Relaxed surfaces of Sc4Te5 (I4/m)

Miller indices refer to the conventional cell with roughly a = 9.2 Å, c = 5.8 Å. A slab's termination, or an adsorbate's site, needn't be the most stable one. Unless it was free, the lattice is the bulk crystal's, which may come from another functional.

A (310) slab (16 Sc and 20 Te atoms), relaxed in r2SCAN+rVV10:
36
Lattice="5.8438 0 0 2.9219 14.4926 0 0 0 23.7156" pbc="T T F"
Te 5.844 11.616 7.112
Te 2.922 8.661 7.247
Te 5.844 5.893 7.315
Te 2.922 2.874 7.363
Te 2.922 14.405 7.406
Sc 2.922 0.065 7.741
Sc 2.922 5.684 7.722
Sc 5.844 8.758 7.765
Sc 2.922 11.557 7.798
Sc 2.922 2.884 10.233
Sc 2.922 8.687 10.25
Sc 5.844 5.832 10.268
Te 5.844 2.89 10.35
Sc 2.922 14.467 10.372
Te 2.922 5.792 10.543
Te 5.844 8.781 10.518
Te 2.922 11.579 10.537
Te 5.844 14.424 10.525
Te 2.922 2.967 13.191
Te 5.844 5.812 13.179
Te 2.922 8.61 13.197
Te 5.844 11.599 13.173
Sc 5.844 2.924 13.344
Te 5.844 0.008 13.365
Sc 2.922 11.559 13.447
Sc 2.922 0.015 13.482
Sc 5.844 8.704 13.466
Sc 5.844 5.834 15.918
Sc 2.922 2.834 15.975
Sc 2.922 8.633 15.951
Sc 5.844 11.707 15.993
Te 5.844 2.986 16.31
Te 2.922 0.025 16.353
Te 2.922 11.498 16.401
Te 5.844 8.731 16.469
Te 2.922 5.775 16.603

A (001) slab (16 Sc and 20 Te atoms), relaxed in r2SCAN+rVV10:
36
Lattice="9.1659 0 0 0 9.1659 0 0 0 23.6657" pbc="T T F"
Te 4.583 4.583 7.068
Te 6.363 0.919 7.284
Te 0.919 2.803 7.284
Te 8.247 6.363 7.284
Te 2.803 8.247 7.284
Sc 3.641 1.842 7.712
Sc 7.324 3.641 7.712
Sc 1.842 5.525 7.712
Sc 5.525 7.324 7.712
Te 0 0 10.221
Sc 6.435 0.886 10.254
Sc 0.886 2.731 10.254
Sc 8.28 6.435 10.254
Sc 2.731 8.28 10.254
Te 3.696 1.91 10.479
Te 7.256 3.696 10.479
Te 1.91 5.469 10.479
Te 5.469 7.256 10.479
Te 6.492 0.886 13.187
Te 0.886 2.673 13.187
Te 8.279 6.492 13.187
Te 2.673 8.279 13.187
Sc 3.697 1.852 13.412
Sc 7.314 3.697 13.412
Te 4.583 4.583 13.445
Sc 1.852 5.469 13.412
Sc 5.469 7.314 13.412
Sc 6.425 0.942 15.953
Sc 0.942 2.741 15.953
Sc 8.224 6.425 15.953
Sc 2.741 8.224 15.953
Te 3.664 1.78 16.381
Te 7.386 3.664 16.381
Te 1.78 5.502 16.381
Te 5.502 7.386 16.381
Te 0 0 16.598

A (100) slab (12 Sc and 15 Te atoms), relaxed in r2SCAN+rVV10:
27
Lattice="5.8438 0 0 0 9.1659 0 0 0 27.8405" pbc="T T F"
Te 0 0.805 7.352
Sc 2.922 0.638 7.877
Te 2.922 7.11 8.421
Sc 0 7.36 8.728
Te 0 4.595 9.274
Sc 0 1.888 10.151
Te 2.922 1.932 10.288
Sc 2.922 8.256 11.192
Te 0 8.341 11.37
Sc 0 5.469 12.012
Te 2.922 5.458 12.023
Te 0 2.725 13.012
Sc 2.922 2.727 13.069
Te 2.922 0 13.92
Te 0 6.441 14.828
Sc 2.922 6.438 14.771
Sc 0 3.697 15.828
Te 2.922 3.708 15.818
Te 0 0.825 16.471
Sc 2.922 0.91 16.649
Te 2.922 7.234 17.553
Sc 0 7.278 17.69
Te 0 4.571 18.566
Sc 0 1.806 19.112
Te 2.922 2.056 19.42
Sc 2.922 8.528 19.964
Te 0 8.361 20.488

A (101) slab (12 Sc and 15 Te atoms), relaxed in r2SCAN+rVV10:
27
Lattice="7.1095 0 0 1.2009 7.0073 0 0 0 28.7266" pbc="T T F"
Te 1.148 4.87 7.354
Te 4.758 2.836 8.279
Sc 6.092 0.3 8.391
Sc 3.395 5.291 9.083
Te 1.412 1.103 9.269
Sc 7.142 3.656 9.773
Te 5.868 6.185 10.481
Sc 3.64 1.916 10.891
Te 2.306 4.469 11.498
Te 6.013 2.569 12.339
Sc 4.741 5.158 12.964
Te 2.316 0.802 13.285
Sc 1.182 3.394 13.962
Te 7.109 5.995 14.363
Sc 4.726 1.588 14.765
Te 3.593 4.18 15.442
Sc 2.368 6.832 15.763
Te 7.005 2.413 16.387
Te 3.603 0.513 17.228
Sc 2.269 3.066 17.835
Te 1.242 5.805 18.246
Sc 5.876 1.326 18.954
Te 4.497 3.879 19.457
Sc 3.714 6.698 19.644
Sc 6.926 4.682 20.335
Te 1.15 2.146 20.447
Te 4.761 0.112 21.372

A (110) slab (16 Sc and 20 Te atoms), relaxed in r2SCAN+rVV10:
36
Lattice="7.1095 0 0 2.306 10.6549 0 0 0 27.8626" pbc="T T F"
Te 6.009 2.703 7.44
Te 7.027 6.463 8.639
Te 2.393 0.974 8.66
Sc 0.991 3.649 8.905
Sc 6.035 9.118 9.166
Sc 4.756 2.158 9.854
Te 3.494 4.85 9.909
Te 8.437 10.161 9.928
Sc 2.105 7.383 10.276
Sc 1.271 0.551 11.401
Sc 5.89 5.887 11.362
Te 7.03 3.177 11.476
Te 4.599 8.479 11.482
Te 3.656 1.653 12.627
Sc 2.377 4.269 12.647
Sc 7.131 9.617 12.553
Te 8.264 6.919 12.797
Te 0.014 0.008 13.934
Te 4.693 5.319 13.929
Te 5.859 9.064 15.066
Sc 2.33 1.059 15.216
Te 1.051 3.674 15.236
Sc 6.992 6.365 15.309
Te 4.788 2.151 16.387
Te 2.415 7.504 16.38
Sc 3.437 4.776 16.462
Sc 8.233 10.095 16.5
Sc 4.909 8.6 17.586
Te 5.686 5.821 17.935
Te 1.214 0.477 17.954
Sc 7.061 3.169 18.009
Sc 8.088 6.864 18.697
Sc 3.717 1.678 18.957
Te 2.315 4.354 19.203
Te 7.096 9.52 19.224
Te 5.808 2.625 20.423

A (150) slab (24 Sc and 30 Te atoms), relaxed in r2SCAN+rVV10 with the first 23 atoms held:
54
Lattice="5.8438 0 0 2.9219 23.3686 0 0 0 27.938" pbc="T T F"
Sc 2.922 15.469 11.785
Te 5.844 15.507 11.774
Te 2.922 8.988 12.171
Sc 2.922 2.507 12.558
Te 5.844 2.469 12.568
Te 5.844 19.376 12.843
Sc 2.922 19.387 12.881
Te 2.922 12.98 13.298
Sc 5.844 12.97 13.26
Sc 2.922 6.481 13.582
Te 5.844 6.519 13.572
Te 2.922 0 13.969
Te 2.922 16.85 14.366
Sc 5.844 16.887 14.355
Te 5.844 10.388 14.64
Sc 2.922 10.399 14.678
Te 2.922 3.992 15.095
Sc 5.844 3.982 15.057
Te 2.922 20.9 15.369
Sc 5.844 20.862 15.38
Te 5.844 14.381 15.767
Te 2.922 7.862 16.164
Sc 5.844 7.9 16.153
Te 2.922 22.831 7.385
Sc 5.844 22.785 7.898
Te 5.844 3.646 8.574
Te 5.844 20.262 8.99
Te 2.922 13.874 9.163
Sc 2.922 20.527 9.258
Sc 5.844 13.776 9.656
Sc 5.844 1.196 9.838
Te 2.922 1.152 10.011
Te 2.922 17.954 10.372
Te 5.844 11.25 10.75
Sc 2.922 11.502 10.941
Sc 5.844 4.827 11.043
Te 2.922 5.062 11.064
Sc 5.844 21.932 11.497
Te 2.922 22.065 11.61
Te 5.844 1.373 16.165
Sc 2.922 1.378 16.537
Sc 2.922 18.4 16.584
Sc 5.844 11.865 16.997
Te 5.844 18.298 16.991
Te 2.922 12.116 17.2
Te 5.844 5.413 17.556
Sc 2.922 22.619 17.915
Te 5.844 22.08 18.015
Sc 2.922 9.591 18.293
Sc 5.844 2.79 18.63
Te 5.844 9.497 18.777
Te 2.922 3.186 18.921
Sc 2.922 0.655 19.964
Te 5.844 0.527 20.567

A (301) slab (16 Sc and 20 Te atoms), relaxed in r2SCAN+rVV10:
36
Lattice="9.1659 0 0 4.583 9.8915 0 0 0 26.3677" pbc="T T F"
Te 8.5 3.078 7.461
Te 12.106 8.971 8.489
Sc 1.821 2.683 8.787
Te 4.519 1.997 8.93
Sc 8.562 5.297 9.194
Sc 7.27 1.655 9.745
Te 11.306 5.245 9.702
Sc 5.362 8.697 9.822
Te 8.196 8.095 9.882
Te 0.82 1.293 11.031
Sc 10.964 7.796 10.962
Te 7.213 4.216 11.327
Sc 3.692 0.768 11.442
Te 4.555 7.201 11.903
Sc 10.108 3.992 12.104
Te 6.428 0.447 12.363
Sc 7.369 6.898 12.51
Te 3.693 3.36 12.884
Te 10.056 6.532 13.484
Sc 6.38 2.993 13.858
Te 7.321 9.445 14.005
Sc 3.641 5.9 14.264
Te 9.194 2.69 14.464
Sc 10.057 9.123 14.926
Te 6.536 5.675 15.04
Te 12.929 8.599 15.336
Sc 2.785 2.095 15.406
Sc 8.387 1.194 16.546
Te 5.552 1.796 16.486
Sc 6.479 8.237 16.623
Te 2.443 4.647 16.666
Sc 5.187 4.595 17.173
Te 9.23 7.894 17.438
Sc 11.928 7.209 17.581
Te 1.643 0.92 17.878
Te 5.249 6.814 18.907
